Relaxed structures: Fm-3m CaF2(110) on Fm-3m AgCl(110)

1 cell of CaF2(110) on 1 of AgCl(110), with [1-10] along [1-10]; the film is strained by +1.4% and +1.4% in the plane and −1.2% along its normal. The learned potential PET-MAD placed the film on the substrate, for up to three pairs of terminations. DFT then relaxed up to 6 Å on each side of the interface, with the rest of the substrate held and the rest of the film rigid, and the same atoms of each slab alone.

The interface (12 Ag, 10 Ca, 12 Cl and 20 F atoms), relaxed in r2SCAN+rVV10:
54
Lattice="3.8906 0 0 0 5.5021 0 0 0 56" pbc="T T F"
Cl 1.954 0.021 7.441
Ag 1.941 2.767 7.763
Ag 0.01 0.017 9.332
Cl 3.887 2.77 9.562
Cl 1.954 0.006 11.416
Ag 1.94 2.75 11.505
Ag 0 0 13.405
Cl 0 2.751 13.405
Cl 1.945 0 15.35
Ag 1.945 2.751 15.35
Ag 0 0 17.295
Cl 0 2.751 17.295
Cl 1.945 0 19.241
Ag 1.945 2.751 19.241
Ag 0 0 21.186
Cl 0 2.751 21.186
Cl 1.945 0 23.131
Ag 1.945 2.751 23.131
Cl 3.889 2.696 25.058
Ag 3.886 5.454 25.113
Ag 1.94 2.675 26.971
Cl 1.939 5.371 27.03
Cl 3.879 2.641 28.933
Ag 1.931 0.746 29.411
F 1.928 4.807 31.359
F 1.929 2.125 31.535
Ca 3.874 3.417 31.54
Ca 1.928 0.672 33.314
F 3.873 4.809 33.34
F 3.873 2.026 33.376
F 1.928 2.046 35.24
F 1.928 4.779 35.227
Ca 3.873 3.412 35.254
Ca 1.928 0.661 37.129
F 3.873 2.026 37.129
F 3.873 4.799 37.129
F 1.928 2.047 39.024
Ca 3.873 3.412 39.024
F 1.928 4.777 39.024
Ca 1.928 0.661 40.919
F 3.873 2.026 40.919
F 3.873 4.799 40.919
F 1.928 2.047 42.814
Ca 3.873 3.412 42.814
F 1.928 4.777 42.815
Ca 1.928 0.661 44.681
F 3.874 2.027 44.718
F 3.874 4.796 44.719
F 1.931 2.055 46.577
F 1.93 4.768 46.578
Ca 3.874 3.411 46.686
Ca 1.93 0.66 48.326
F 3.876 1.946 48.507
F 3.876 4.874 48.514

The strained slab of Fm-3m CaF2(110) alone (10 Ca and 20 F atoms), relaxed in r2SCAN+rVV10:
30
Lattice="3.8906 0 0 0 5.5021 0 0 0 30.24" pbc="T T F"
F 1.924 2.097 6.598
F 1.924 4.682 6.599
Ca 3.869 3.39 6.763
Ca 1.923 0.639 8.414
F 3.869 1.998 8.517
F 3.869 4.783 8.517
F 1.923 2.021 10.378
Ca 3.868 3.389 10.413
F 1.923 4.755 10.378
Ca 1.922 0.637 12.278
F 3.867 2.002 12.278
F 3.868 4.775 12.278
F 1.922 2.024 14.173
Ca 3.867 3.388 14.173
F 1.922 4.753 14.173
Ca 1.922 0.637 16.068
F 3.867 2.002 16.068
F 3.868 4.775 16.068
F 1.922 2.024 17.963
Ca 3.867 3.388 17.963
F 1.922 4.753 17.963
Ca 1.922 0.637 19.83
F 3.868 2.004 19.867
F 3.868 4.772 19.868
F 1.925 2.031 21.726
F 1.924 4.744 21.727
Ca 3.869 3.388 21.835
Ca 1.925 0.636 23.475
F 3.871 1.923 23.655
F 3.87 4.851 23.663
